Relaxed structures: R-3c AlF3(10-11) on P41212 SiO2(101)

2 cells of AlF3(10-11) on 1 of SiO2(101), with [01-1-1] along [010]; the film is strained by +2.3% and −2.6% in the plane and +0.7% along its normal. The learned potential PET-MAD placed the film on the substrate, for up to three pairs of terminations. DFT then relaxed up to 6 Å on each side of the interface, with the rest of the substrate held and the rest of the film rigid, and the same atoms of each slab alone.

The interface (20 Al, 60 F, 40 O and 20 Si atoms), relaxed in r2SCAN+rVV10:
140
Lattice="4.9536 0 0 0 8.4577 0 0 0 53.76" pbc="T T F"
O 3.907 5.023 6.653
O 3.921 7.579 7.806
Si 4.208 5.911 7.868
O 0.823 5.942 8.408
O 2.117 0.856 8.618
O 4.556 1.629 8.618
Si 1.109 2.041 8.725
Si 3.637 0.254 8.854
O 1.571 3.469 9.071
O 3.326 5.465 9.23
Si 1.78 5.123 9.362
O 3.789 8.297 10.396
O 1.321 5.317 10.888
Si 3.987 0.318 11.934
O 3.653 1.9 11.936
O 0.569 0.077 12.366
Si 0.964 4.868 12.376
O 4.385 4.381 12.47
O 1.908 3.646 12.842
Si 3.441 3.158 12.936
O 3.046 7.95 12.946
O 1.174 6.131 13.355
Si 1.513 7.708 13.38
O 3.779 2.687 14.441
O 1.302 8.242 14.886
Si 3.989 3.22 15.947
O 3.651 4.797 15.972
O 0.569 2.978 16.381
Si 0.964 7.77 16.391
O 4.385 7.282 16.485
O 1.908 6.547 16.858
O 3.046 2.393 16.961
Si 3.441 6.06 16.951
O 1.174 0.575 17.371
Si 1.513 2.152 17.395
O 3.779 5.588 18.456
O 1.302 2.685 18.901
Si 3.989 6.121 19.962
O 3.651 7.698 19.987
Si 0.964 2.213 20.406
O 0.569 5.88 20.396
O 4.385 1.726 20.5
O 1.908 0.991 20.873
Si 3.441 0.503 20.966
O 3.046 5.295 20.977
O 1.169 3.475 21.382
Si 1.513 5.048 21.389
O 3.738 0.096 22.511
O 1.282 5.6 22.873
Si 4.159 0.344 24.056
O 2.282 3.651 24.338
Si 1.29 4.936 24.334
O 0.639 8.123 24.295
O 4.267 1.938 24.356
O 4.742 4.484 24.682
Si 3.721 3.306 24.933
O 3.102 8.253 25.138
O 1.815 6.008 25.387
Si 1.646 7.625 25.478
F 1.142 2.663 26.569
F 3.506 3.24 26.59
O 1.143 8.027 26.923
F 4.279 6.084 26.96
Al 2.025 3.203 27.863
Al 4.763 7.4 27.876
F 2.131 4.859 28.355
F 4.486 0.63 28.45
F 3.205 7.123 28.915
F 3.115 2.526 29.047
F 0.66 2.901 28.968
F 0.696 6.76 29.262
Al 4.59 1.735 29.831
Al 2.2 5.998 29.82
F 3.634 5.117 30.43
F 1.107 0.896 30.454
F 3.587 0.657 30.82
F 1.179 4.849 30.805
F 4.549 2.895 31.204
F 2.154 7.111 31.244
Al 2.156 0.349 31.827
Al 4.662 4.587 31.814
F 2.199 2.045 32.433
F 4.695 6.276 32.425
F 0.693 0.105 32.817
F 3.17 4.334 32.817
F 0.71 4.005 33.193
F 3.187 8.234 33.193
Al 2.219 3.205 33.809
Al 4.696 7.434 33.809
F 3.721 2.393 34.42
F 1.244 6.622 34.42
F 1.261 2.078 34.794
F 3.738 6.307 34.794
F 4.699 0.135 35.188
F 2.222 4.364 35.188
Al 4.757 1.83 35.793
Al 2.28 6.059 35.793
F 4.813 3.523 36.405
F 2.336 7.752 36.405
F 3.297 1.588 36.787
F 0.82 5.816 36.787
F 0.837 1.258 37.163
F 3.314 5.487 37.163
Al 2.346 0.459 37.778
Al 4.823 4.687 37.778
F 1.372 3.875 38.39
F 3.849 8.104 38.39
F 3.865 3.56 38.764
F 1.388 7.789 38.764
F 2.35 1.617 39.157
F 4.826 5.846 39.157
Al 2.408 3.312 39.762
Al 4.885 7.541 39.762
F 4.94 0.776 40.375
F 2.464 5.005 40.375
F 0.948 3.07 40.756
F 3.424 7.298 40.756
F 3.441 2.74 41.132
F 0.965 6.969 41.132
Al 4.945 1.944 41.738
Al 2.439 6.155 41.76
F 1.517 1.154 42.329
F 3.911 5.344 42.394
F 4.021 0.782 42.756
F 1.398 5.111 42.779
F 0.025 3.074 43.135
F 2.489 7.337 43.143
Al 2.52 0.585 43.69
Al 4.883 4.746 43.803
F 2.657 2.216 44.34
F 4.898 6.467 44.456
F 1.033 0.268 44.62
F 3.425 4.439 44.723
F 3.444 0.027 45.218
F 1.01 4.361 45.176
Al 0.006 7.776 45.594
Al 2.258 3.249 45.79
F 1.155 2.099 46.345
F 3.251 3.57 47.063
F 0.475 7.358 47.092

The strained slab of R-3c AlF3(10-11) alone (20 Al and 60 F atoms), relaxed in r2SCAN+rVV10:
80
Lattice="4.9536 0 0 0 8.4577 0 0 0 34.56" pbc="T T F"
F 4.827 7.111 6.941
F 2.75 3.389 7.038
F 1.941 1.163 8.19
Al 2.097 2.843 8.444
Al 4.573 7.505 8.482
F 4.49 0.656 9.013
F 2.082 4.695 9.032
F 3.116 6.961 9.224
F 0.541 2.902 9.347
F 0.681 6.75 9.616
F 3.121 2.619 9.885
Al 2.144 5.88 10.31
Al 4.604 1.796 10.413
F 1.126 0.952 11.001
F 3.64 5.173 11.006
F 3.637 0.631 11.383
F 1.146 4.881 11.391
F 2.126 7.149 11.638
F 4.636 2.906 11.807
Al 2.166 0.35 12.358
Al 4.648 4.596 12.387
F 2.219 2.04 12.988
F 4.693 6.283 12.989
F 0.695 0.104 13.371
F 3.172 4.333 13.371
F 0.712 4.004 13.747
F 3.189 8.233 13.747
Al 2.221 3.204 14.362
Al 4.698 7.433 14.362
F 3.724 2.392 14.974
F 1.247 6.62 14.974
F 1.263 2.076 15.348
F 3.74 6.305 15.348
F 4.702 0.134 15.741
F 2.225 4.362 15.741
Al 4.76 1.829 16.346
Al 2.283 6.058 16.346
F 4.816 3.522 16.959
F 2.339 7.751 16.959
F 3.299 1.586 17.34
F 0.823 5.815 17.34
F 0.84 1.257 17.716
F 3.316 5.486 17.716
Al 2.348 0.457 18.332
Al 4.825 4.686 18.332
F 1.374 3.874 18.944
F 3.851 8.103 18.944
F 3.868 3.558 19.317
F 1.391 7.787 19.317
F 2.352 1.616 19.711
F 4.829 5.845 19.711
Al 2.41 3.311 20.316
Al 4.887 7.54 20.316
F 4.943 0.775 20.929
F 2.466 5.004 20.929
F 0.95 3.068 21.31
F 3.427 7.297 21.31
F 3.444 2.739 21.686
F 0.967 6.968 21.686
Al 4.947 1.943 22.292
Al 2.442 6.154 22.314
F 1.52 1.152 22.883
F 3.914 5.343 22.947
F 4.024 0.78 23.31
F 1.4 5.109 23.332
F 0.027 3.072 23.688
F 2.492 7.336 23.696
Al 2.523 0.584 24.244
Al 4.886 4.745 24.356
F 2.659 2.214 24.894
F 4.901 6.465 25.01
F 1.035 0.266 25.174
F 3.428 4.438 25.276
F 1.013 4.359 25.73
F 3.446 0.026 25.772
Al 0.009 7.774 26.147
Al 2.261 3.248 26.344
F 1.157 2.098 26.899
F 3.253 3.569 27.616
F 0.477 7.356 27.645
